Relaxed surfaces of Ni4Pt5 (I4/mmm)

Miller indices refer to the conventional cell with roughly a = 7.9 Å, c = 3.8 Å. A slab's termination, or an adsorbate's site, needn't be the most stable one. Unless it was free, the lattice is the bulk crystal's, which may come from another functional.

A (301) slab (20 Ni and 25 Pt atoms, net moment 26 μB), relaxed in r2SCAN:
45
Lattice="7.9577 0 0 3.9789 7.0143 0 0 0 23.098" pbc="T T F"
Pt 2.639 1.514 7.189
Pt 5.319 1.514 7.189
Ni 7.958 1.556 7.226
Pt 3.979 3.858 7.178
Pt 5.391 6.191 7.16
Pt 10.525 6.191 7.16
Ni 6.665 3.894 7.269
Ni 9.25 3.894 7.269
Ni 7.958 6.219 7.286
Ni 2.735 0.021 9.348
Ni 5.223 0.021 9.348
Ni 7.958 4.741 9.304
Pt 7.958 0.013 9.389
Ni 3.979 2.303 9.43
Pt 1.377 2.358 9.365
Pt 6.581 2.358 9.365
Pt 5.333 4.673 9.419
Pt 10.582 4.673 9.419
Ni 3.979 0.886 11.459
Ni 2.746 3.172 11.549
Ni 5.212 3.172 11.549
Pt 7.958 3.172 11.549
Pt 6.602 5.542 11.506
Pt 9.313 5.542 11.506
Pt 1.355 0.801 11.592
Pt 6.602 0.801 11.592
Ni 3.979 5.457 11.639
Pt 2.625 1.67 13.679
Pt 5.333 1.67 13.679
Ni 3.979 4.04 13.668
Pt 6.581 3.985 13.733
Pt 9.335 3.985 13.733
Pt 7.958 6.33 13.709
Ni 7.958 1.602 13.794
Ni 5.223 6.322 13.75
Ni 10.692 6.322 13.75
Ni 7.958 0.124 15.812
Ni 6.665 2.449 15.829
Ni 9.25 2.449 15.829
Pt 2.567 0.152 15.938
Pt 5.391 0.152 15.938
Pt 3.979 2.485 15.92
Pt 5.319 4.829 15.909
Ni 7.958 4.787 15.872
Pt 10.597 4.829 15.909

A (110) slab (8 Ni and 10 Pt atoms, net moment 10.2 μB), relaxed in r2SCAN with the first 6 atoms held:
18
Lattice="3.8511 0 0 1.9255 5.627 0 0 0 23.5478" pbc="T T F"
Pt 1.926 0 10.811
Ni 3.851 1.936 10.801
Ni 1.926 3.691 10.801
Pt 0 0 12.737
Pt 1.926 1.926 12.737
Pt 3.851 3.701 12.737
Pt 1.926 0 7.144
Pt 3.851 1.915 7.167
Pt 1.926 3.711 7.167
Pt 0 0 9.039
Ni 1.926 1.947 9.032
Ni 3.851 3.68 9.032
Pt 1.926 0 14.701
Ni 3.851 1.9 14.651
Ni 1.926 3.727 14.651
Ni 1.926 1.941 16.259
Ni 3.851 3.686 16.259
Pt 0 0 16.483

A (211) slab (16 Ni and 20 Pt atoms, net moment 21.1 μB), relaxed in r2SCAN:
36
Lattice="5.9473 0 0 -1.8703 7.8443 0 0 0 23.8593" pbc="T T F"
Pt 0.55 6.949 7.319
Ni 1.722 1.887 7.356
Ni 1.172 4.467 7.431
Pt -0.004 0.023 7.982
Pt -0.553 2.745 7.972
Pt 4.616 5.245 8.013
Pt 3.583 0.931 8.767
Ni 2.917 3.504 8.82
Ni 2.282 6.071 8.942
Pt 1.216 1.675 9.78
Ni 0.561 4.397 9.77
Ni -0.047 6.924 9.794
Pt 4.028 5.192 10.594
Pt 4.703 2.545 10.655
Pt 3.415 7.746 10.663
Ni 1.601 6.046 11.442
Ni 2.859 0.719 11.54
Pt 2.246 3.35 11.488
Ni -0.652 6.897 12.319
Ni 0.606 1.57 12.417
Pt -0.039 4.266 12.371
Pt 3.451 5.071 13.205
Pt 2.869 7.714 13.196
Pt 4.126 2.424 13.265
Ni 2.254 0.692 14.065
Ni 1.646 3.218 14.09
Pt 0.991 5.941 14.08
Ni -0.075 1.545 14.917
Ni -0.71 4.112 15.039
Pt -1.376 6.685 15.092
Pt 3.538 2.371 15.847
Pt 2.76 4.871 15.888
Pt 2.21 7.593 15.877
Ni 1.034 3.149 16.428
Pt 1.657 0.667 16.541
Ni 0.485 5.729 16.503

A (100) slab (24 Ni and 30 Pt atoms, net moment 31.1 μB), relaxed in r2SCAN:
54
Lattice="7.7021 0 0 0 7.9577 0 0 0 26.1566" pbc="T T F"
Pt 0.001 0 7.237
Ni 0.003 2.712 7.384
Ni 0.003 5.246 7.384
Pt 1.95 1.333 8.438
Pt 5.759 1.332 8.448
Ni 1.908 3.979 8.436
Ni 5.803 3.979 8.44
Pt 1.95 6.625 8.438
Pt 5.759 6.626 8.448
Pt 3.855 2.615 9.653
Pt 3.855 5.342 9.653
Ni 3.859 0 9.761
Pt 0 2.563 9.808
Pt 0 5.394 9.808
Ni 7.697 0 9.896
Ni 1.953 1.241 11.061
Ni 5.759 1.241 11.108
Pt 1.928 3.979 11.082
Pt 5.776 3.979 11.094
Ni 1.953 6.717 11.061
Ni 5.759 6.716 11.108
Ni 0.003 0 12.341
Ni 3.852 0 12.302
Pt 3.859 2.62 12.428
Pt 3.859 5.337 12.428
Pt 7.694 2.631 12.501
Pt 7.694 5.327 12.501
Pt 1.933 1.348 13.655
Pt 5.769 1.358 13.728
Pt 1.933 6.61 13.655
Pt 5.769 6.599 13.728
Ni 1.922 3.979 13.816
Ni 5.775 3.979 13.855
Ni 3.868 2.738 15.049
Ni 3.868 5.22 15.049
Pt 3.852 0 15.062
Pt 7.7 0 15.075
Ni 7.675 2.738 15.096
Ni 7.675 5.22 15.096
Pt 1.925 1.416 16.348
Ni 1.931 3.979 16.261
Pt 1.925 6.542 16.348
Ni 5.768 3.979 16.396
Pt 5.773 1.363 16.503
Pt 5.773 6.594 16.503
Ni 0.018 0 17.72
Ni 3.824 0 17.717
Pt 3.869 2.647 17.708
Pt 7.678 2.646 17.719
Pt 3.869 5.311 17.708
Pt 7.678 5.312 17.719
Ni 1.923 1.267 18.773
Ni 1.923 6.691 18.773
Pt 1.925 3.979 18.92

A (301) slab (16 Ni and 20 Pt atoms, net moment 18.1 μB), relaxed in RPBE:
36
Lattice="8.0849 0 0 4.0424 7.0806 0 0 0 20.9835" pbc="T T F"
Pt 2.694 1.554 7.188
Pt 5.391 1.554 7.188
Ni 8.085 1.586 7.234
Pt 4.042 3.917 7.164
Pt 5.454 6.294 7.158
Pt 10.716 6.294 7.158
Ni 6.796 3.965 7.279
Ni 9.373 3.965 7.279
Ni 8.085 6.293 7.319
Ni 8.085 4.791 9.348
Ni 2.773 0.017 9.408
Ni 5.312 0.017 9.408
Pt 8.085 0.006 9.415
Pt 1.388 2.383 9.369
Pt 6.697 2.383 9.369
Pt 5.414 4.713 9.424
Pt 10.756 4.713 9.424
Ni 4.042 2.329 9.461
Ni 4.042 0.853 11.522
Pt 1.388 0.799 11.615
Pt 6.697 0.799 11.615
Ni 2.773 3.164 11.576
Ni 5.312 3.164 11.576
Pt 8.085 3.176 11.568
Ni 4.042 5.472 11.635
Pt 6.714 5.55 11.56
Pt 9.456 5.55 11.56
Ni 8.085 1.595 13.75
Ni 4.042 3.969 13.665
Ni 5.331 6.298 13.704
Ni 10.839 6.298 13.704
Pt 2.694 1.628 13.795
Pt 5.391 1.628 13.795
Pt 6.673 3.969 13.825
Pt 9.496 3.969 13.825
Pt 8.085 6.345 13.82

A (301) slab with H added as an adsorbate (1 H, 16 Ni and 20 Pt atoms, net moment 16.6 μB), relaxed in RPBE with the first 18 atoms held:
37
Lattice="8.0849 0 0 4.0424 7.0806 0 0 0 20.9835" pbc="T T F"
Pt 2.694 1.554 5.938
Pt 5.391 1.554 5.938
Pt 4.042 3.917 5.914
Pt 5.454 6.294 5.908
Pt 10.716 6.294 5.908
Ni 8.085 1.586 5.984
Ni 6.796 3.965 6.029
Ni 9.373 3.965 6.029
Ni 8.085 6.293 6.069
Pt 1.388 2.383 8.119
Pt 6.697 2.383 8.119
Ni 8.085 4.791 8.098
Ni 2.773 0.017 8.158
Ni 5.312 0.017 8.158
Pt 8.085 0.006 8.165
Ni 4.042 2.329 8.211
Pt 5.414 4.713 8.174
Pt 10.756 4.713 8.174
Ni 4.042 0.846 10.261
Ni 2.775 3.166 10.321
Ni 5.31 3.166 10.321
Pt 8.085 3.162 10.332
Pt 6.71 5.544 10.319
Pt 9.46 5.544 10.319
Pt 1.39 0.794 10.358
Pt 6.694 0.794 10.358
Ni 4.042 5.47 10.386
Ni 4.042 3.958 12.416
Pt 2.704 1.635 12.533
Pt 5.381 1.635 12.533
Ni 8.085 1.564 12.533
Ni 5.341 6.298 12.485
Ni 10.829 6.299 12.485
Pt 6.676 3.963 12.578
Pt 9.494 3.963 12.578
Pt 8.085 6.346 12.569
H 4.042 7.075 13.283

A (301) slab with H added as an adsorbate (1 H, 16 Ni and 20 Pt atoms, net moment 16.7 μB), relaxed in RPBE with the first 18 atoms held:
37
Lattice="8.0849 0 0 4.0424 7.0806 0 0 0 20.9835" pbc="T T F"
Pt 2.694 1.554 5.938
Pt 5.391 1.554 5.938
Pt 4.042 3.917 5.914
Pt 5.454 6.294 5.908
Pt 10.716 6.294 5.908
Ni 8.085 1.586 5.984
Ni 6.796 3.965 6.029
Ni 9.373 3.965 6.029
Ni 8.085 6.293 6.069
Pt 1.388 2.383 8.119
Pt 6.697 2.383 8.119
Ni 8.085 4.791 8.098
Ni 2.773 0.017 8.158
Ni 5.312 0.017 8.158
Pt 8.085 0.006 8.165
Ni 4.042 2.329 8.211
Pt 5.414 4.713 8.174
Pt 10.756 4.713 8.174
Ni 4.042 0.85 10.266
Ni 2.778 3.166 10.33
Ni 5.307 3.166 10.33
Pt 8.085 3.172 10.313
Pt 6.711 5.547 10.313
Pt 9.459 5.547 10.313
Pt 1.386 0.793 10.368
Pt 6.699 0.793 10.368
Ni 4.042 5.465 10.372
Pt 2.698 1.628 12.542
Pt 5.387 1.628 12.542
Ni 8.085 1.605 12.503
Ni 4.042 3.984 12.476
Ni 5.341 6.289 12.485
Ni 10.829 6.289 12.485
Pt 6.693 3.95 12.574
Pt 9.477 3.95 12.574
Pt 8.085 6.344 12.568
H 4.042 5.535 13.278

A (301) slab with H added as an adsorbate (1 H, 16 Ni and 20 Pt atoms, net moment 17.1 μB), relaxed in RPBE with the first 18 atoms held:
37
Lattice="8.0849 0 0 4.0424 7.0806 0 0 0 20.9835" pbc="T T F"
Pt 2.694 1.554 5.938
Pt 5.391 1.554 5.938
Pt 4.042 3.917 5.914
Pt 5.454 6.294 5.908
Pt 10.716 6.294 5.908
Ni 8.085 1.586 5.984
Ni 6.796 3.965 6.029
Ni 9.373 3.965 6.029
Ni 8.085 6.293 6.069
Pt 1.388 2.383 8.119
Pt 6.697 2.383 8.119
Ni 8.085 4.791 8.098
Ni 2.773 0.017 8.158
Ni 5.312 0.017 8.158
Pt 8.085 0.006 8.165
Ni 4.042 2.329 8.211
Pt 5.414 4.713 8.174
Pt 10.756 4.713 8.174
Ni 4.039 0.853 10.266
Ni 2.772 3.167 10.329
Ni 5.308 3.166 10.33
Pt 8.072 3.175 10.33
Pt 6.708 5.545 10.314
Pt 9.452 5.547 10.305
Pt 1.382 0.795 10.372
Pt 6.695 0.797 10.362
Ni 4.038 5.469 10.385
Ni 4.02 3.975 12.449
Pt 2.701 1.632 12.542
Pt 5.396 1.616 12.546
Ni 8.082 1.6 12.505
Ni 5.316 6.318 12.47
Ni 10.82 6.308 12.455
Pt 6.696 3.963 12.636
Pt 9.489 3.967 12.571
Pt 8.097 6.355 12.563
H 5.318 4.777 13.391

A (301) slab with OH added as an adsorbate (1 H, 16 Ni, 1 O and 20 Pt atoms, net moment 17.9 μB), relaxed in RPBE with the first 18 atoms held:
38
Lattice="8.0849 0 0 4.0424 7.0806 0 0 0 20.9835" pbc="T T F"
Pt 2.694 1.554 5.938
Pt 5.391 1.554 5.938
Pt 4.042 3.917 5.914
Pt 5.454 6.294 5.908
Pt 10.716 6.294 5.908
Ni 8.085 1.586 5.984
Ni 6.796 3.965 6.029
Ni 9.373 3.965 6.029
Ni 8.085 6.293 6.069
Pt 1.388 2.383 8.119
Pt 6.697 2.383 8.119
Ni 8.085 4.791 8.098
Ni 2.773 0.017 8.158
Ni 5.312 0.017 8.158
Pt 8.085 0.006 8.165
Ni 4.042 2.329 8.211
Pt 5.414 4.713 8.174
Pt 10.756 4.713 8.174
Ni 4.042 0.839 10.262
Ni 2.769 3.163 10.31
Ni 5.316 3.163 10.31
Pt 8.085 3.157 10.336
Pt 6.702 5.543 10.331
Pt 9.468 5.543 10.331
Pt 1.378 0.786 10.372
Pt 6.707 0.786 10.372
Ni 4.042 5.477 10.382
Ni 4.043 3.933 12.383
Pt 2.719 1.652 12.516
Pt 5.366 1.652 12.516
Ni 5.411 6.246 12.51
Ni 10.759 6.246 12.51
Ni 8.085 1.688 12.58
Pt 6.683 3.96 12.588
Pt 9.487 3.96 12.588
Pt 8.085 6.349 12.576
O 4.043 7.07 13.697
H 4.043 7.022 14.667
